Relaxed surfaces of CODy2 (I41/amd)

Miller indices refer to the conventional cell with roughly a = 4.9 Å, c = 9.9 Å. A slab's termination, or an adsorbate's site, needn't be the most stable one. Unless it was free, the lattice is the bulk crystal's, which may come from another functional.

A (001) slab (6 C, 12 Dy and 6 O atoms), relaxed in r2SCAN:
24
Lattice="4.9277 0 0 0 4.9277 0 0 0 27.846" pbc="T T F"
Dy 0 0 7.771
O 2.464 0 7.812
C 0 2.464 7.809
Dy 2.464 2.464 7.767
O 0 0 10.086
Dy 2.464 0 10.22
Dy 0 2.464 10.169
C 2.464 2.464 10.19
Dy 2.464 2.464 12.634
Dy 0 0 12.732
C 2.464 0 12.685
O 0 2.464 12.68
Dy 2.464 0 15.114
C 0 0 15.161
Dy 0 2.464 15.212
O 2.464 2.464 15.166
Dy 0 0 17.626
C 0 2.464 17.656
Dy 2.464 2.464 17.677
O 2.464 0 17.76
O 0 0 20.034
C 2.464 2.464 20.037
Dy 2.464 0 20.075
Dy 0 2.464 20.079

A (100) slab (10 C, 20 Dy and 10 O atoms), relaxed in r2SCAN:
40
Lattice="4.9277 0 0 0 9.9533 0 0 0 25.1954" pbc="T T F"
Dy 2.464 0.047 7.684
Dy 0 2.441 7.684
C 2.464 2.534 7.765
Dy 2.464 4.937 7.767
O 0 5.022 7.794
O 2.464 7.419 7.794
Dy 0 7.504 7.767
C 0 9.908 7.765
O 2.464 0.013 10.111
O 0 2.475 10.111
Dy 2.464 2.508 10.124
Dy 0 4.999 10.14
C 2.464 4.974 10.107
Dy 2.464 7.443 10.14
C 0 7.468 10.107
Dy 0 9.934 10.124
Dy 2.464 0.037 12.598
Dy 0 2.451 12.598
C 2.464 2.49 12.598
Dy 2.464 4.926 12.598
O 0 4.974 12.598
Dy 0 7.515 12.598
O 2.464 7.468 12.598
C 0 9.952 12.598
O 2.464 0.013 15.084
O 0 2.475 15.084
Dy 2.464 2.508 15.072
Dy 0 4.999 15.055
C 2.464 4.974 15.088
Dy 2.464 7.443 15.055
C 0 7.468 15.088
Dy 0 9.934 15.072
C 2.464 2.534 17.43
Dy 2.464 4.937 17.429
O 0 5.022 17.401
O 2.464 7.419 17.401
Dy 0 7.504 17.429
C 0 9.908 17.43
Dy 2.464 0.047 17.512
Dy 0 2.441 17.512

A (101) slab (6 C, 12 Dy and 6 O atoms), relaxed in r2SCAN:
24
Lattice="4.9277 0 0 -2.4638 5.5532 0 0 0 27.4843" pbc="T T F"
Dy 2.464 1.286 7.788
O 0 1.309 7.882
Dy 0 3.303 8.883
C 2.464 3.265 8.869
Dy 2.464 5.529 9.717
C 2.464 0.086 9.793
O 0 2.323 11.009
Dy 2.464 2.26 11.013
O 2.464 4.503 12.089
Dy 0 4.557 12.097
Dy 0 1.203 13.188
C 2.464 1.169 13.201
C 0 3.422 14.284
Dy 2.464 3.388 14.296
Dy 2.464 0.034 15.387
O 0 0.088 15.395
Dy 0 2.331 16.472
O 2.464 2.269 16.476
C 0 4.505 17.691
Dy 2.464 4.615 17.767
C 0 1.327 18.615
Dy 2.464 1.288 18.601
O 2.464 3.282 19.602
Dy 0 3.305 19.696

A (105) slab (12 C, 24 Dy and 12 O atoms), relaxed in r2SCAN:
48
Lattice="4.9277 0 0 -2.4638 13.2865 0 0 0 25.953" pbc="T T F"
Dy 0 2.636 7.794
O 2.464 2.586 7.9
Dy 2.464 8.115 8.194
C 0 8.126 8.258
Dy 2.464 0.511 8.71
C 0 0.576 8.71
Dy 0 6.081 9.23
O 2.464 6.073 9.218
Dy 2.464 11.601 9.576
O 0 11.654 9.655
C 0 3.72 9.861
Dy 2.464 3.788 9.895
Dy 0 9.343 10.227
C 2.464 9.251 10.363
Dy 0 1.449 10.929
O 2.464 1.396 10.872
O 0 6.895 11.373
Dy 2.464 6.987 11.424
C 2.464 12.433 11.803
Dy 0 12.454 11.87
Dy 0 4.608 12.284
C 2.464 4.636 12.288
Dy 2.464 10.134 12.673
O 0 10.16 12.786
O 0 2.377 13.167
Dy 2.464 2.403 13.28
Dy 0 7.929 13.669
C 2.464 7.901 13.665
Dy 0 0.083 14.083
C 2.464 0.104 14.15
Dy 2.464 5.55 14.529
O 0 5.642 14.58
Dy 0 11.088 15.024
O 2.464 11.141 15.081
C 2.464 3.286 15.59
Dy 0 3.194 15.726
Dy 2.464 8.749 16.058
C 0 8.817 16.092
O 0 0.883 16.298
Dy 2.464 0.936 16.377
Dy 0 6.456 16.723
O 2.464 6.464 16.735
C 0 11.961 17.244
Dy 2.464 12.026 17.243
C 0 4.411 17.695
Dy 2.464 4.422 17.759
O 2.464 9.951 18.053
Dy 0 9.901 18.159
